Relaxed structures from a DFT study of P substituting for Ru at the coincidence interface of RuAl(110) with Ta-terminated WC-type TaN(0001)

They can include metastable forms and reference structures, such as a clean host or a free molecule. Learned potentials proposed many of the starting structures, and made any amorphous part.

A periodic cell (Al72N60PRu71Ta80), relaxed in r2SCAN with the first 64 atoms held:
284
Lattice="5.9655 8.4365 0 -11.931 8.4365 0 0.6049 -0.4314 24.0188" pbc="T T T"
Ru -0.198 3.877 0.05
Ru 2.674 3.873 0.046
Ru -9.371 7.977 0.029
Ru 2.785 8.096 0.05
Ru 5.657 8.091 0.046
Ru -6.388 12.195 0.029
Ru -3.021 3.96 0.136
Ru -6.536 7.944 0.085
Ru -0.039 8.178 0.136
Ru -3.553 12.163 0.085
Al -7.869 5.762 0.229
Al -4.887 9.981 0.229
Al 1.196 1.733 0.281
Al -4.742 5.963 0.293
Al 4.179 5.951 0.281
Al -1.648 6.105 0.28
Al -1.759 10.181 0.293
Al 1.334 10.323 0.28
Al -1.744 1.773 0.514
Al 1.239 5.992 0.514
Al -7.832 10.123 0.498
Al -4.849 14.341 0.498
N -7.121 5.087 20.329
N -4.138 9.305 20.329
N 0.288 2.91 20.411
N 2.993 4.179 20.408
N -2.124 4.574 20.388
N 0.577 5.854 20.417
N -4.454 6.329 20.361
N -9.497 6.762 20.38
N 3.271 7.128 20.411
N -1.829 7.568 20.38
N -6.803 8.029 20.374
N 5.976 8.397 20.408
N 0.858 8.792 20.388
N -9.223 9.69 20.395
N 3.56 10.072 20.417
N -1.472 10.547 20.361
N -6.514 10.981 20.38
N 1.154 11.786 20.38
N -3.82 12.247 20.374
N -6.24 13.908 20.395
Ta -5.48 4.962 21.841
Ta -7.744 6.663 21.811
Ta -5.074 7.925 21.828
Ta -2.498 9.18 21.841
Ta -4.761 10.881 21.811
Ta -2.091 12.143 21.828
Ta -0.699 1.495 21.908
Ta 2.005 2.802 21.868
Ta -3.192 3.158 21.86
Ta -0.463 4.375 21.855
Ta 2.284 5.713 21.908
Ta -2.798 6.119 21.855
Ta 4.987 7.02 21.868
Ta -0.21 7.376 21.86
Ta -10.173 8.265 21.854
Ta 2.52 8.593 21.855
Ta -7.499 9.578 21.879
Ta 0.185 10.337 21.855
Ta -7.19 12.484 21.854
Ta -4.517 13.796 21.879
Ru -2.602 7.623 24.012
Ru 0.381 11.841 24.012
Al -4.729 3.892 2.294
Ru -6.276 5.943 2.281
Ru -3.236 5.984 2.318
Al -10.753 8.029 2.333
Al -4.768 8.033 2.268
Al -1.749 8.11 2.289
Ru -6.261 10.128 2.332
Ru -3.293 10.162 2.282
Ru -0.252 10.204 2.318
Al -7.768 12.246 2.332
Al -1.785 12.251 2.272
Ru -3.277 14.345 2.333
Ru -0.241 1.753 2.414
Al -1.715 3.875 2.396
Al 1.212 3.891 2.363
Ru -0.282 6.001 2.386
Ru 2.745 5.97 2.409
Al -7.816 8.041 2.357
Al 1.276 8.094 2.388
Al 4.197 8.11 2.362
Ru -9.306 10.176 2.391
Ru 2.702 10.222 2.388
Al -4.83 12.259 2.361
Ru -6.322 14.395 2.391
Al -7.749 5.948 4.435
Al -4.748 5.967 4.432
Ru -9.257 8.065 4.434
Ru -6.248 8.054 4.4
Ru -3.258 8.078 4.408
Ru -0.264 8.091 4.446
Al -4.765 10.169 4.44
Al -1.766 10.183 4.432
Ru -6.273 12.285 4.434
Ru -3.263 12.27 4.408
Ru -0.271 12.293 4.418
Al -1.766 1.77 4.526
Al 1.198 1.763 4.542
Ru -3.254 3.876 4.468
Ru -0.281 3.882 4.494
Ru 2.703 3.862 4.462
Al -1.773 5.987 4.502
Al 1.229 5.985 4.505
Al 4.182 5.983 4.538
Ru 2.708 8.107 4.491
Ru 5.685 8.083 4.465
Al -7.744 10.169 4.458
Al 1.217 10.207 4.507
Al -4.76 14.387 4.459
Ru -6.268 5.944 6.525
Al -7.737 8.07 6.484
Al -4.778 8.066 6.502
Al -1.734 8.081 6.532
Ru -3.278 10.169 6.538
Al -4.757 12.289 6.486
Al -1.782 12.275 6.52
Ru -0.283 1.787 6.635
Al -4.734 3.872 6.574
Al -1.785 3.892 6.649
Al 1.219 3.88 6.579
Ru -3.26 5.985 6.611
Ru -0.252 5.986 6.604
Ru 2.706 6.002 6.625
Al -10.708 8.1 6.558
Al 1.214 8.108 6.62
Al 4.195 8.113 6.579
Ru -9.203 10.201 6.58
Ru -6.251 10.183 6.559
Ru -0.275 10.195 6.588
Al -7.726 12.317 6.556
Ru -6.222 14.425 6.58
Ru -3.263 14.399 6.558
Ru 2.71 10.237 6.655
Al -4.854 6.002 8.573
Ru -9.157 8.082 8.633
Ru -6.293 8.074 8.622
Ru -3.249 8.061 8.622
Al -1.842 10.184 8.617
Ru -6.181 12.305 8.632
Ru -3.318 12.297 8.618
Al 1.29 1.778 8.667
Ru -0.245 3.899 8.75
Ru 2.72 3.904 8.672
Al -7.743 5.933 8.66
Al -1.695 5.964 8.694
Al 4.275 5.999 8.667
Ru 2.748 8.124 8.741
Ru 5.699 8.13 8.676
Al -7.71 10.231 8.686
Al -4.768 10.164 8.668
Al 1.217 10.171 8.744
Ru -0.279 12.261 8.674
Al -4.725 14.452 8.682
Al -1.762 1.837 8.775
Al 1.252 6.026 8.755
Ru -0.303 8.092 8.77
Ru -3.338 3.991 8.957
Al -10.653 8.117 10.528
Al -4.815 8.062 10.495
Al -7.675 12.343 10.529
Al -1.851 12.254 10.515
Al -4.718 12.284 10.747
Al -1.668 3.9 10.811
Al 1.384 3.996 10.779
Al -1.924 7.783 10.787
Al -7.7 8.072 10.759
Al 1.264 8.122 10.761
Al 4.347 8.234 10.779
Ru -0.012 1.863 10.921
Ru -6.246 5.892 10.922
Ru 2.986 6.092 10.923
Ru -0.633 10.015 10.922
Al 0.934 11.923 10.851
P -3.83 5.621 10.96
Ru -3.387 10.055 10.97
Ru -9.117 10.215 11
Ru -6.254 10.232 10.984
Ru -6.107 14.437 10.996
Ru -3.223 14.426 10.97
Ru -0.08 5.979 11.057
Ru 2.804 10.203 11.053
Ta -2.156 12.092 13.15
Ta -0.797 1.467 13.212
Ta 1.92 2.687 13.216
Ta -3.085 3.223 13.231
Ta -0.419 4.413 13.217
Ta -5.382 4.959 13.233
Ta 2.174 5.688 13.203
Ta -2.739 6.156 13.154
Ta -7.793 6.589 13.19
Ta 4.908 6.903 13.209
Ta -0.123 7.462 13.2
Ta -5.171 7.891 13.159
Ta -10.246 8.25 13.155
Ta 2.569 8.627 13.213
Ta -2.413 9.148 13.2
Ta -7.548 9.554 13.187
Ta 0.27 10.394 13.206
Ta -4.813 10.812 13.182
Ta -7.263 12.471 13.151
Ta -4.549 13.77 13.181
N 2.961 4.164 14.649
N -7.12 5.061 14.646
N -4.143 9.285 14.642
N -1.449 10.532 14.642
N -6.555 10.935 14.642
N -3.86 12.221 14.643
N -3.568 15.152 14.642
N 0.257 2.874 14.686
N -4.747 3.363 14.704
N -2.076 4.616 14.683
N 0.551 5.861 14.677
N -4.442 6.324 14.655
N 3.242 7.094 14.681
N -1.779 7.571 14.676
N -6.85 8.007 14.651
N 5.946 8.382 14.654
N 0.904 8.825 14.691
N -9.258 9.664 14.655
N 3.535 10.078 14.688
N -6.272 13.882 14.65
Ta -0.71 1.496 16.102
Ta 1.976 2.771 16.09
Ta -3.08 3.205 16.105
Ta -0.406 4.455 16.101
Ta -5.451 4.91 16.087
Ta 2.272 5.714 16.097
Ta -2.771 6.169 16.078
Ta -7.842 6.598 16.068
Ta 4.96 6.988 16.088
Ta -0.1 7.419 16.093
Ta -5.151 7.87 16.057
Ta -10.246 8.26 16.066
Ta 2.576 8.67 16.102
Ta -2.47 9.126 16.073
Ta -7.553 9.541 16.075
Ta 0.211 10.385 16.091
Ta -4.859 10.819 16.065
Ta -2.167 12.085 16.053
Ta -7.264 12.48 16.063
Ta -4.568 13.758 16.072
N 0.29 2.906 17.543
N 2.983 4.182 17.533
N -2.09 4.609 17.535
N -7.146 5.052 17.505
N 0.592 5.862 17.541
N -4.461 6.321 17.512
N 3.273 7.123 17.542
N -1.788 7.567 17.523
N -6.842 8.011 17.508
N 5.966 8.399 17.535
N 0.892 8.822 17.536
N -4.163 9.272 17.501
N -9.24 9.673 17.524
N 3.575 10.079 17.545
N -1.481 10.536 17.51
N -6.555 10.952 17.512
N 1.197 11.787 17.531
N -3.859 12.229 17.506
N -6.257 13.891 17.522
N -3.572 15.169 17.513
Ta -7.833 6.612 18.941
Ta -5.147 7.877 18.942
Ta -2.471 9.132 18.949
Ta -4.85 10.831 18.939
Ta -2.164 12.094 18.941
Ta -0.703 1.503 18.997
Ta 1.99 2.78 18.977
Ta -3.091 3.191 18.977
Ta -0.408 4.457 18.982
Ta -5.454 4.915 18.953
Ta 2.279 5.721 18.995
Ta -2.783 6.159 18.963
Ta 4.973 6.997 18.976
Ta -0.109 7.409 18.974
Ta -10.23 8.281 18.965
Ta 2.575 8.674 18.983
Ta -7.536 9.559 18.969
Ta 0.2 10.375 18.965
Ta -7.247 12.499 18.964
Ta -4.553 13.777 18.968

A periodic cell (Al72N60PRu71Ta80), relaxed in r2SCAN with the first 64 atoms held:
284
Lattice="5.9655 8.4365 0 -11.931 8.4365 0 0.6049 -0.4314 24.0188" pbc="T T T"
Ru -0.198 3.877 0.05
Ru 2.674 3.873 0.046
Ru -9.371 7.977 0.029
Ru 2.785 8.096 0.05
Ru 5.657 8.091 0.046
Ru -6.388 12.195 0.029
Ru -3.021 3.96 0.136
Ru -6.536 7.944 0.085
Ru -0.039 8.178 0.136
Ru -3.553 12.163 0.085
Al -7.869 5.762 0.229
Al -4.887 9.981 0.229
Al 1.196 1.733 0.281
Al -4.742 5.963 0.293
Al 4.179 5.951 0.281
Al -1.648 6.105 0.28
Al -1.759 10.181 0.293
Al 1.334 10.323 0.28
Al -1.744 1.773 0.514
Al 1.239 5.992 0.514
Al -7.832 10.123 0.498
Al -4.849 14.341 0.498
N -7.121 5.087 20.329
N -4.138 9.305 20.329
N 0.288 2.91 20.411
N 2.993 4.179 20.408
N -2.124 4.574 20.388
N 0.577 5.854 20.417
N -4.454 6.329 20.361
N -9.497 6.762 20.38
N 3.271 7.128 20.411
N -1.829 7.568 20.38
N -6.803 8.029 20.374
N 5.976 8.397 20.408
N 0.858 8.792 20.388
N -9.223 9.69 20.395
N 3.56 10.072 20.417
N -1.472 10.547 20.361
N -6.514 10.981 20.38
N 1.154 11.786 20.38
N -3.82 12.247 20.374
N -6.24 13.908 20.395
Ta -5.48 4.962 21.841
Ta -7.744 6.663 21.811
Ta -5.074 7.925 21.828
Ta -2.498 9.18 21.841
Ta -4.761 10.881 21.811
Ta -2.091 12.143 21.828
Ta -0.699 1.495 21.908
Ta 2.005 2.802 21.868
Ta -3.192 3.158 21.86
Ta -0.463 4.375 21.855
Ta 2.284 5.713 21.908
Ta -2.798 6.119 21.855
Ta 4.987 7.02 21.868
Ta -0.21 7.376 21.86
Ta -10.173 8.265 21.854
Ta 2.52 8.593 21.855
Ta -7.499 9.578 21.879
Ta 0.185 10.337 21.855
Ta -7.19 12.484 21.854
Ta -4.517 13.796 21.879
Ru -2.602 7.623 24.012
Ru 0.381 11.841 24.012
Al -4.74 3.872 2.295
Ru -6.283 5.923 2.283
Ru -3.244 5.962 2.323
Al -10.763 8.007 2.335
Al -4.778 8.013 2.268
Al -1.758 8.089 2.293
Ru -6.265 10.108 2.335
Ru -3.302 10.14 2.282
Ru -0.264 10.181 2.319
Al -7.781 12.226 2.339
Al -1.797 12.233 2.267
Ru -3.282 14.326 2.332
Ru -0.249 1.729 2.41
Al -1.724 3.851 2.399
Al 1.201 3.869 2.363
Ru 2.732 5.944 2.411
Ru -0.294 5.976 2.387
Al -7.817 8.021 2.356
Al 1.253 8.07 2.391
Al 4.187 8.087 2.357
Ru -9.314 10.152 2.39
Ru 2.69 10.196 2.386
Al -4.836 12.239 2.358
Ru -6.331 14.369 2.388
Al -7.755 5.915 4.441
Al -4.769 5.924 4.437
Ru -9.263 8.031 4.427
Ru -6.255 8.02 4.41
Ru -3.277 8.033 4.413
Al -4.772 10.133 4.446
Al -1.788 10.141 4.432
Ru -6.283 12.247 4.432
Ru -3.273 12.236 4.409
Ru -0.296 12.256 4.411
Al -1.783 1.721 4.513
Al 1.174 1.717 4.541
Ru -3.272 3.83 4.466
Ru -0.301 3.835 4.499
Ru 2.675 3.822 4.468
Al -1.788 5.938 4.515
Al 1.191 5.938 4.518
Al 4.16 5.936 4.536
Ru -0.295 8.042 4.462
Ru 5.663 8.037 4.459
Ru 2.677 8.057 4.477
Al -7.753 10.135 4.454
Al 1.182 10.161 4.495
Al -4.77 14.351 4.454
Ru -6.277 5.911 6.548
Al -10.716 8.042 6.532
Al -7.762 8.027 6.487
Al -4.774 8.014 6.529
Ru -3.289 10.12 6.549
Al -4.773 12.241 6.487
Al -1.794 12.235 6.525
Al -7.741 12.268 6.547
Ru -0.319 1.704 6.642
Al -4.784 3.805 6.556
Al 1.167 3.809 6.603
Ru -3.29 5.902 6.603
Ru 2.663 5.929 6.62
Al -1.794 8.007 6.554
Al 1.182 8.035 6.617
Al 4.137 8.038 6.555
Ru -6.265 10.131 6.561
Ru -0.316 10.126 6.59
Ru -9.219 10.161 6.565
Ru 2.667 10.157 6.608
Ru -3.278 14.347 6.555
Ru -6.241 14.366 6.565
Al -1.78 3.811 6.654
Ru -0.299 5.901 6.659
Al 1.266 1.663 8.602
Al -4.852 5.898 8.649
Al 4.234 5.923 8.636
Ru -9.208 8.029 8.634
Ru -6.332 8.025 8.625
Ru 5.652 8.031 8.628
Al -1.869 10.114 8.65
Ru -6.214 12.243 8.629
Ru -3.345 12.236 8.624
Al -1.852 1.728 8.724
Ru 2.689 3.833 8.677
Al -7.773 5.881 8.667
Ru -3.289 7.975 8.673
Ru -0.346 8.018 8.744
Ru 2.704 8.05 8.75
Al -4.786 10.094 8.665
Al 1.159 10.108 8.738
Al -7.742 10.17 8.678
Ru -0.315 12.206 8.665
Al -4.748 14.377 8.675
Ru -3.316 3.806 8.76
Al -1.788 5.857 8.769
Al 1.194 5.96 8.756
Ru -0.217 3.713 8.949
Al -10.713 8.047 10.514
Al -4.862 8 10.511
Al -1.876 12.214 10.511
Al -7.697 12.31 10.533
Al -7.761 8.052 10.742
Al -4.774 12.275 10.741
Al -4.935 3.666 10.793
Al -1.87 3.829 10.803
Al 1.505 4.189 10.83
Al -1.92 7.864 10.794
Al 1.162 8.044 10.752
Al 4.34 8.308 10.767
Ru -3.568 5.838 10.933
Ru 3 6.137 10.921
Ru -0.594 10.048 10.934
Ru -9.252 10.174 10.943
P 0.317 2.099 11.031
Ru -6.4 5.858 10.992
Ru -3.436 10.072 10.992
Ru 2.592 10.14 11.039
Ru -6.305 10.191 10.97
Ru -6.165 14.431 10.979
Ru -3.284 14.392 10.98
Ru -0.266 5.918 11.053
Ta -5.107 7.905 13.149
Ta -2.122 12.12 13.148
Ta -0.766 1.495 13.165
Ta 1.945 2.742 13.233
Ta -3.095 3.276 13.213
Ta -0.399 4.476 13.217
Ta -5.359 4.982 13.227
Ta 2.213 5.724 13.222
Ta -2.688 6.239 13.211
Ta -7.782 6.588 13.181
Ta 4.937 6.954 13.2
Ta -0.114 7.502 13.221
Ta -10.22 8.243 13.162
Ta 2.596 8.669 13.191
Ta -2.373 9.199 13.224
Ta -7.545 9.57 13.175
Ta 0.296 10.452 13.207
Ta -4.808 10.803 13.181
Ta -7.258 12.488 13.159
Ta -4.559 13.782 13.173
N -6.831 8.023 14.636
N 5.956 8.405 14.638
N -9.252 9.678 14.649
N -6.549 10.948 14.638
N -3.85 12.236 14.635
N -6.266 13.898 14.645
N -3.565 15.166 14.636
N 0.276 2.904 14.669
N -4.733 3.396 14.71
N 2.972 4.187 14.659
N -2.065 4.642 14.687
N -7.107 5.086 14.652
N 0.565 5.887 14.683
N -4.413 6.349 14.658
N 3.26 7.117 14.675
N -1.75 7.619 14.713
N 0.924 8.862 14.684
N -4.125 9.306 14.651
N 3.561 10.102 14.657
N -1.43 10.565 14.657
Ta -0.697 1.514 16.083
Ta 1.986 2.784 16.093
Ta -3.063 3.224 16.097
Ta -0.393 4.471 16.102
Ta -5.44 4.932 16.088
Ta 2.284 5.733 16.102
Ta -2.758 6.191 16.096
Ta -7.834 6.615 16.065
Ta 4.97 7.005 16.083
Ta -0.082 7.445 16.103
Ta -5.142 7.888 16.056
Ta -10.239 8.275 16.064
Ta 2.593 8.69 16.093
Ta -2.459 9.152 16.088
Ta -7.544 9.553 16.07
Ta 0.227 10.409 16.094
Ta -4.851 10.833 16.064
Ta -2.159 12.105 16.055
Ta -7.254 12.493 16.065
Ta -4.562 13.77 16.068
N 0.297 2.916 17.538
N -4.758 3.365 17.53
N 2.989 4.193 17.534
N -2.08 4.618 17.536
N -7.14 5.066 17.504
N 0.601 5.874 17.543
N -4.455 6.334 17.515
N -9.533 6.743 17.51
N 3.282 7.137 17.538
N -1.776 7.585 17.532
N -6.837 8.023 17.506
N 5.971 8.414 17.528
N 0.905 8.838 17.535
N -4.157 9.284 17.505
N -9.234 9.683 17.522
N 3.588 10.092 17.536
N -1.472 10.553 17.515
N -6.55 10.962 17.511
N -3.854 12.241 17.505
N -6.251 13.902 17.52
Ta -7.83 6.619 18.94
Ta -5.144 7.884 18.943
Ta -4.847 10.837 18.94
Ta -2.161 12.102 18.943
Ta -0.699 1.509 18.993
Ta 1.993 2.785 18.977
Ta -3.086 3.197 18.976
Ta -0.404 4.463 18.983
Ta -5.45 4.921 18.954
Ta 2.284 5.728 18.997
Ta -2.778 6.165 18.967
Ta 4.977 7.004 18.974
Ta -0.104 7.416 18.978
Ta -10.227 8.286 18.964
Ta 2.58 8.681 18.98
Ta -2.467 9.14 18.954
Ta -7.533 9.565 18.968
Ta 0.205 10.383 18.966
Ta -7.244 12.505 18.965
Ta -4.55 13.783 18.967

A periodic cell (Al72N60PRu71Ta80), relaxed in r2SCAN with the first 64 atoms held:
284
Lattice="5.9655 8.4365 0 -11.931 8.4365 0 0.6049 -0.4314 24.0188" pbc="T T T"
Ru -0.198 3.877 0.05
Ru 2.674 3.873 0.046
Ru -9.371 7.977 0.029
Ru 2.785 8.096 0.05
Ru 5.657 8.091 0.046
Ru -6.388 12.195 0.029
Ru -3.021 3.96 0.136
Ru -6.536 7.944 0.085
Ru -0.039 8.178 0.136
Ru -3.553 12.163 0.085
Al -7.869 5.762 0.229
Al -4.887 9.981 0.229
Al 1.196 1.733 0.281
Al -4.742 5.963 0.293
Al 4.179 5.951 0.281
Al -1.648 6.105 0.28
Al -1.759 10.181 0.293
Al 1.334 10.323 0.28
Al -1.744 1.773 0.514
Al 1.239 5.992 0.514
Al -7.832 10.123 0.498
Al -4.849 14.341 0.498
N -7.121 5.087 20.329
N -4.138 9.305 20.329
N 0.288 2.91 20.411
N 2.993 4.179 20.408
N -2.124 4.574 20.388
N 0.577 5.854 20.417
N -4.454 6.329 20.361
N -9.497 6.762 20.38
N 3.271 7.128 20.411
N -1.829 7.568 20.38
N -6.803 8.029 20.374
N 5.976 8.397 20.408
N 0.858 8.792 20.388
N -9.223 9.69 20.395
N 3.56 10.072 20.417
N -1.472 10.547 20.361
N -6.514 10.981 20.38
N 1.154 11.786 20.38
N -3.82 12.247 20.374
N -6.24 13.908 20.395
Ta -5.48 4.962 21.841
Ta -7.744 6.663 21.811
Ta -5.074 7.925 21.828
Ta -2.498 9.18 21.841
Ta -4.761 10.881 21.811
Ta -2.091 12.143 21.828
Ta -0.699 1.495 21.908
Ta 2.005 2.802 21.868
Ta -3.192 3.158 21.86
Ta -0.463 4.375 21.855
Ta 2.284 5.713 21.908
Ta -2.798 6.119 21.855
Ta 4.987 7.02 21.868
Ta -0.21 7.376 21.86
Ta -10.173 8.265 21.854
Ta 2.52 8.593 21.855
Ta -7.499 9.578 21.879
Ta 0.185 10.337 21.855
Ta -7.19 12.484 21.854
Ta -4.517 13.796 21.879
Ru -2.602 7.623 24.012
Ru 0.381 11.841 24.012
Al -4.747 3.882 2.287
Ru -6.287 5.932 2.279
Ru -3.247 5.974 2.315
Al -10.758 8.018 2.331
Al -4.781 8.023 2.264
Al -1.761 8.099 2.285
Ru -6.265 10.117 2.333
Ru -3.301 10.152 2.28
Ru -0.263 10.191 2.318
Al -7.772 12.236 2.327
Al -1.794 12.241 2.271
Ru -3.282 14.335 2.334
Ru -0.245 1.741 2.409
Al -1.723 3.864 2.386
Al 1.208 3.881 2.351
Ru -0.29 5.99 2.381
Ru 2.738 5.959 2.405
Al -7.819 8.031 2.361
Al 1.261 8.082 2.386
Al 4.194 8.099 2.353
Ru -9.31 10.163 2.388
Ru 2.692 10.209 2.383
Al -4.834 12.248 2.357
Ru -6.325 14.383 2.385
Ru 2.694 3.845 4.444
Ru -3.283 3.853 4.443
Al -7.756 5.931 4.443
Al -4.783 5.943 4.418
Ru -9.267 8.046 4.433
Ru -6.259 8.039 4.41
Ru -3.283 8.053 4.404
Ru -0.294 8.071 4.444
Al -4.772 10.151 4.445
Al -1.791 10.16 4.433
Ru -6.279 12.263 4.428
Ru -3.274 12.256 4.409
Ru -0.296 12.266 4.418
Al -1.778 1.75 4.51
Al 1.188 1.745 4.536
Ru -0.294 3.862 4.472
Al -1.788 5.963 4.494
Al 1.202 5.967 4.501
Al 4.184 5.962 4.52
Ru 2.696 8.081 4.469
Ru 5.676 8.07 4.459
Al -7.755 10.15 4.458
Al 1.192 10.178 4.502
Al -4.774 14.37 4.458
Al 1.213 3.861 6.536
Ru -6.279 5.925 6.546
Al -7.76 8.046 6.487
Al -4.778 8.043 6.531
Al -1.807 8.039 6.533
Al -7.741 12.287 6.536
Al -4.775 12.264 6.485
Al -1.796 12.254 6.53
Ru -0.302 1.764 6.622
Al -4.772 3.822 6.56
Al -1.821 3.861 6.58
Ru -3.311 5.942 6.562
Ru -0.292 5.96 6.621
Ru 2.701 5.972 6.583
Al -10.731 8.076 6.554
Al 1.2 8.068 6.576
Al 4.182 8.083 6.561
Ru -3.294 10.146 6.55
Ru -0.312 10.15 6.592
Ru -9.221 10.176 6.576
Ru -6.265 10.153 6.559
Ru 2.691 10.182 6.615
Ru -6.242 14.399 6.579
Ru -3.285 14.372 6.56
Ru 2.687 3.883 8.647
Al -4.859 5.927 8.625
Ru -9.196 8.049 8.634
Ru -6.33 8.042 8.622
Al -1.874 10.144 8.649
Ru -6.219 12.273 8.623
Ru -3.351 12.264 8.626
Al 1.264 1.74 8.661
Ru -0.281 3.869 8.666
Al -7.776 5.898 8.668
Al -1.845 5.927 8.671
Al 1.253 5.999 8.679
Al 4.237 5.973 8.654
Ru -3.282 8 8.683
Ru -0.325 8.059 8.713
Ru 2.699 8.087 8.717
Ru 5.665 8.103 8.669
Al -4.789 10.12 8.669
Al -7.736 10.194 8.68
Al 1.198 10.161 8.729
Ru -0.308 12.222 8.678
Al -4.761 14.421 8.684
Al -1.784 1.78 8.757
Ru -3.3 3.861 8.775
Al -4.867 8.027 10.514
Al -10.706 8.108 10.533
Al -1.88 12.217 10.515
Al -7.714 12.313 10.526
Al -1.752 3.91 10.748
Al 1.367 3.876 10.69
Al -7.747 8.05 10.744
Al 1.239 8.202 10.71
Al -4.78 12.277 10.74
Al -4.918 3.62 10.797
Al -1.934 7.832 10.79
Al 4.298 8.211 10.76
Ru -0.073 1.893 10.913
Ru -3.648 5.839 10.945
Ru 2.904 6.063 10.913
Ru -0.591 10.011 10.938
Ru -6.429 5.852 11.001
Ru -3.415 10.086 10.989
Ru -9.146 10.172 10.977
Ru -6.278 10.198 10.976
Ru 2.788 10.192 11.03
Ru -6.184 14.424 10.981
Ru -3.308 14.412 10.98
P 0.46 5.971 11.418
Ta -5.119 7.898 13.148
Ta -0.795 1.479 13.216
Ta 1.947 2.69 13.21
Ta -3.082 3.272 13.203
Ta -0.39 4.434 13.215
Ta -5.369 4.957 13.22
Ta -2.706 6.217 13.211
Ta -7.793 6.583 13.185
Ta 4.923 6.924 13.211
Ta -0.095 7.497 13.24
Ta -10.241 8.256 13.155
Ta 2.591 8.658 13.208
Ta -2.371 9.177 13.211
Ta -7.536 9.559 13.179
Ta 0.308 10.442 13.21
Ta -4.804 10.798 13.18
Ta -2.123 12.106 13.153
Ta -7.251 12.468 13.153
Ta -4.561 13.778 13.177
Ta 2.229 5.692 13.281
N -7.111 5.077 14.649
N -4.417 6.336 14.649
N -6.834 8.01 14.642
N -4.125 9.295 14.644
N -9.253 9.669 14.648
N -1.433 10.552 14.65
N -6.545 10.938 14.64
N -3.849 12.23 14.636
N -6.269 13.888 14.65
N -3.567 15.157 14.641
N 0.264 2.889 14.673
N -4.735 3.386 14.706
N 2.977 4.163 14.675
N -2.067 4.631 14.69
N 0.575 5.872 14.71
N 3.256 7.106 14.696
N -1.764 7.601 14.707
N 5.953 8.394 14.656
N 0.912 8.843 14.694
N 3.541 10.091 14.68
Ta -0.703 1.505 16.101
Ta 1.983 2.776 16.091
Ta -3.069 3.217 16.1
Ta -0.397 4.465 16.103
Ta -5.442 4.923 16.085
Ta 2.282 5.722 16.121
Ta -2.759 6.181 16.095
Ta -7.835 6.607 16.067
Ta 4.969 6.996 16.093
Ta -0.089 7.433 16.111
Ta -5.143 7.879 16.055
Ta -10.24 8.266 16.066
Ta 2.586 8.681 16.105
Ta -2.461 9.141 16.084
Ta -7.544 9.545 16.071
Ta 0.221 10.4 16.095
Ta -4.851 10.825 16.064
Ta -2.161 12.096 16.055
Ta -7.254 12.482 16.069
Ta -4.562 13.763 16.07
N 0.295 2.912 17.543
N 2.989 4.184 17.54
N -2.082 4.612 17.538
N -7.141 5.06 17.503
N -4.456 6.328 17.514
N -9.533 6.738 17.512
N 3.28 7.132 17.547
N -1.779 7.578 17.532
N -6.837 8.016 17.506
N 5.971 8.406 17.535
N 0.899 8.831 17.54
N -4.157 9.278 17.503
N -9.235 9.677 17.523
N 3.581 10.086 17.543
N -1.474 10.546 17.514
N -6.549 10.954 17.512
N 1.205 11.797 17.53
N -3.854 12.235 17.506
N -6.251 13.895 17.524
N 0.597 5.867 17.551
Ta -7.83 6.615 18.94
Ta -5.144 7.88 18.942
Ta -4.847 10.834 18.94
Ta -2.161 12.099 18.942
Ta -0.7 1.506 18.997
Ta 1.993 2.781 18.978
Ta -3.088 3.194 18.977
Ta -0.405 4.459 18.985
Ta -5.451 4.919 18.953
Ta 2.283 5.724 19.003
Ta -2.78 6.162 18.966
Ta 4.977 7 18.978
Ta -0.106 7.413 18.981
Ta -10.227 8.283 18.965
Ta 2.578 8.679 18.985
Ta -2.468 9.137 18.953
Ta -7.533 9.562 18.969
Ta 0.203 10.381 18.967
Ta -7.244 12.501 18.966
Ta -4.55 13.78 18.968
